Relaxed structures from a DFT study of Ge on Si's site next to a vacancy of C in SiC (P63mc); 4H polytype, on the hexagonal site of Si and the quasi-cubic site of C

They can include metastable forms, forms that only their symmetry keeps from distorting, and reference structures, such as a clean host or a free molecule. Many lattices were held, and may come from another functional. Learned potentials proposed many of the starting structures, and made any amorphous part.

A supercell with the defect (79 C, 1 Ge and 79 Si atoms, charge +1, net moment 1 μB), relaxed in HSE06:
159
Lattice="-6.1558 10.6622 0 7.6948 -2.6655 -10.0772 -12.3116 -5.3311 0" pbc="T T T"
Si 0.001 -5.323 -10.073
Si -6.177 -0.012 -10.063
Si -3.069 -0.005 -10.073
Si 3.08 -0.003 -10.075
Si -7.715 2.652 -10.064
Si -4.629 2.658 -10.056
Si 3.068 5.325 -10.074
C -6.147 -5.325 -8.187
C -3.07 -5.328 -8.192
C -7.697 -2.664 -8.187
C -4.611 -2.659 -8.191
C -1.536 -2.663 -8.192
C 1.541 -2.664 -8.189
C 4.62 -2.658 -8.178
C -9.236 0 -8.182
C -6.161 0 -8.182
C -3.072 0.005 -8.19
C 0.003 0.001 -8.189
C 3.086 -0.001 -8.176
C -10.773 2.665 -8.188
C -7.698 2.662 -8.182
C -4.62 2.665 -8.178
C -1.542 2.669 -8.198
C 1.538 2.666 -8.188
C -6.15 5.334 -8.19
C -3.077 5.331 -8.197
C 0 5.332 -8.189
Si -4.605 -6.221 -7.581
Si -3.072 -3.55 -7.564
Si 0.002 -3.552 -7.559
Si -6.152 -3.542 -7.581
Si -7.699 -0.89 -7.552
Si -4.614 -0.878 -7.566
Si -1.535 -0.887 -7.559
Si 1.541 -0.889 -7.557
Si 4.632 -0.88 -7.552
Si -9.238 1.775 -7.552
Si -6.159 1.776 -7.552
Si -3.076 1.78 -7.557
Si -0.002 1.779 -7.562
Si 3.076 1.778 -7.558
Si -7.686 4.441 -7.565
Si -4.614 4.445 -7.557
Si -1.539 4.443 -7.563
Si 1.536 4.442 -7.557
Si -3.078 7.109 -7.56
Si 0 7.107 -7.558
C -9.231 -3.553 -5.66
C -6.143 -3.521 -5.675
C -3.073 -3.55 -5.668
C -10.773 -0.888 -5.661
C -7.695 -0.891 -5.654
C -4.611 -0.866 -5.678
C -1.535 -0.886 -5.665
C 1.549 -0.887 -5.66
C -12.31 1.781 -5.66
C -9.237 1.78 -5.654
C -6.156 1.779 -5.66
C -3.074 1.784 -5.664
C 0 1.779 -5.665
C -10.739 4.439 -5.675
C -7.674 4.438 -5.678
C -4.609 4.447 -5.663
C -1.537 4.446 -5.665
C -6.153 7.11 -5.664
C -3.072 7.117 -5.662
C -7.653 -6.195 -5.608
Si -6.072 -5.28 -5.127
Si -4.598 -2.627 -5.065
Si -9.193 5.331 -5.064
Si -9.23 -5.323 -5.035
Si -7.696 -2.667 -5.042
Si -1.532 -2.66 -5.043
Si -9.235 0.001 -5.039
Si -6.153 0.006 -5.041
Si -3.07 0.011 -5.043
Si 0.004 0.004 -5.042
Si -13.842 2.666 -5.035
Si -10.776 2.667 -5.043
Si -7.691 2.667 -5.04
Si -4.613 2.669 -5.04
Si -1.536 2.671 -5.04
Si 1.537 2.667 -5.042
Si -6.145 5.333 -5.042
Si -3.072 5.335 -5.04
Si 0 5.332 -5.042
Si -4.615 7.998 -5.04
C -4.619 -2.591 -3.192
C -6.163 0.002 -3.151
C -3.076 0.008 -3.152
C -0.005 -0.003 -3.151
C -7.697 2.658 -3.151
C -9.173 5.293 -3.193
C -6.151 5.327 -3.151
C -7.698 7.996 -3.153
C -9.255 -5.35 -3.147
C -10.772 -2.671 -3.15
C -7.668 -2.717 -3.149
C -12.314 0.003 -3.15
C -9.234 -0.001 -3.149
C -13.879 2.653 -3.148
C -10.805 2.714 -3.149
C -4.619 2.663 -3.15
C -1.537 2.669 -3.149
C -3.081 5.327 -3.149
C -4.628 7.989 -3.149
Ge -10.809 6.202 -2.643
Si -7.771 -4.48 -2.453
Si -10.79 -4.442 -2.513
Si -12.311 -1.777 -2.519
Si -9.238 -1.791 -2.513
Si -6.156 -1.764 -2.522
Si -3.067 -1.763 -2.522
Si -13.858 0.87 -2.512
Si -10.786 0.891 -2.513
Si -7.693 0.889 -2.519
Si -4.617 0.889 -2.52
Si -1.54 0.893 -2.52
Si -15.415 3.538 -2.511
Si -12.383 3.504 -2.453
Si -9.224 3.549 -2.522
Si -6.155 3.551 -2.519
Si -3.079 3.55 -2.52
Si -7.681 6.222 -2.523
Si -4.618 6.214 -2.518
Si -6.161 8.883 -2.52
C -10.777 -4.446 -0.621
C -12.309 -1.777 -0.623
C -9.231 -1.78 -0.625
C -6.158 -1.777 -0.63
C -13.855 0.885 -0.62
C -10.773 0.89 -0.625
C -7.694 0.888 -0.624
C -4.616 0.888 -0.622
C -1.54 0.888 -0.623
C -15.397 3.549 -0.62
C -12.324 3.545 -0.594
C -9.234 3.551 -0.631
C -6.154 3.552 -0.62
C -3.078 3.552 -0.622
C -13.863 6.212 -0.594
C -10.807 6.201 -0.629
C -7.701 6.218 -0.629
C -4.621 6.217 -0.622
C -9.238 8.883 -0.626
C -6.16 8.882 -0.623
Si -10.772 -2.667 -0.003
Si -12.312 -0.001 -0.003
Si -9.231 0 -0.004
Si -6.156 0.001 -0.002
Si -3.081 0 0
Si -0.007 -0.005 -0.003
Si -7.693 2.663 -0.002
Si -1.539 2.664 -0.007
Si -9.241 5.325 -0.015
Si -6.161 5.328 -0.002
Si -3.085 5.327 -0.002
Si -10.782 7.994 -0.013
Si -7.7 7.993 -0.003
